CaTlO6I (P312)

This crystal was built from BaTlO6I (P312; itself a constructed crystal) by replacing Ba by Ca.

Our DFT code relaxed the cell in r2SCAN, with our DFT code's soft PAW datasets, plane waves to 500 eV, Gaussian smearing of 0.02 eV. That geometry also served for the hybrid HSE06 (VASP). A copy was also relaxed with PBEsol (our DFT code).

Computing times, on virtual CPUs of a shared AMD EPYC server
Method | k-points | One run
r2SCAN (our DFT code) | 5×5×4 | 27 s on 1 CPU
PBEsol (our DFT code) | 5×5×4 | 20 s on 1 CPU
r2SCAN+D3(BJ)-ATM (our DFT code) | 5×5×4 | 17 s on 1 CPU
CAM-B3LYP (VASP) | 3×3×3 | not given
HSE06 (VASP) | 3×3×3 | not given
HSE06+BSE (VASP) | 6×6×5 | not given
One run is the wall time to compute the 9-atom cell from scratch, at fixed geometry with those k-points, plus any analysis of its bands, orbitals and charges, which differs between methods. The time of a method with +BSE in its name includes its semilocal bands and screening, but not the run whose gap it borrows.

Spin-orbit coupling is left out of the properties listed below, though the crystal holds I and Tl. The formation energy's elemental references include the I2 molecule.

data_CaTlO6I
_symmetry_space_group_name_H-M 'P312'
_symmetry_Int_Tables_number 149
_cell_length_a 5.474
_cell_length_b 5.474
_cell_length_c 4.896
_cell_angle_alpha 90
_cell_angle_beta 90
_cell_angle_gamma 120
loop_
_atom_site_label
_atom_site_fract_x
_atom_site_fract_y
_atom_site_fract_z
O1 0.382 0.3307 0.221
I1 0.6667 0.3333 0
Ca1 0.3333 0.6667 0.5
Tl1 0 0 0

Band gap (eV): r2SCAN gives 2.21, HSE06 gives 3.23, PBEsol gives 1.64
Formation energy (eV/atom): r2SCAN gives −1.205, PBEsol gives −1.175
Volume per atom (Å³): r2SCAN gives 14.12, PBEsol gives 14.09
Mean static permittivity: r2SCAN gives 11.5, PBEsol gives 12.3
Bulk modulus (GPa): PBEsol gives 88
Harmonic-mean electron mass (m_e): r2SCAN gives 0.420, PBEsol gives 0.401

In r2SCAN the gap is indirect; the valence edge is mainly O p. CAM-B3LYP typically makes a semiconductor's gap 2.5 eV too wide. The hybrid CAM-B3LYP in the program VASP disagrees on the band gap, giving 6.20 eV. AK13 in the program VASP disagrees on the harmonic-mean electron mass, giving 0.710 m_e. Excitons were added by the Bethe-Salpeter equation (HSE06+BSE, in VASP), on r2SCAN bands moved rigidly to the gap of HSE06. In tests, such excitons' binding energies lay 10 to 90% above those of published calculations. The ions are held still. In a polar crystal their screening weakens the real binding, at times severalfold if it is well under 1 eV. The equation's k-mesh and limited bands can put its refractive index 5% off, or 10% near the absorption edge. HSE06's gap is often 1 to 3 eV too narrow in a wide-gap crystal, and about 1 eV in a thin film, which puts the excitons too low by as much, and an index up to 15% too high. In HSE06+BSE, the lowest direct exciton's binding energy is 0.75 eV and the mean refractive index at 589 nm is 2.08. The binding energy counts from the smallest direct gap, and that exciton is dark or weak.

At 0 K, r2SCAN finds no imaginary vibration at the zone centre.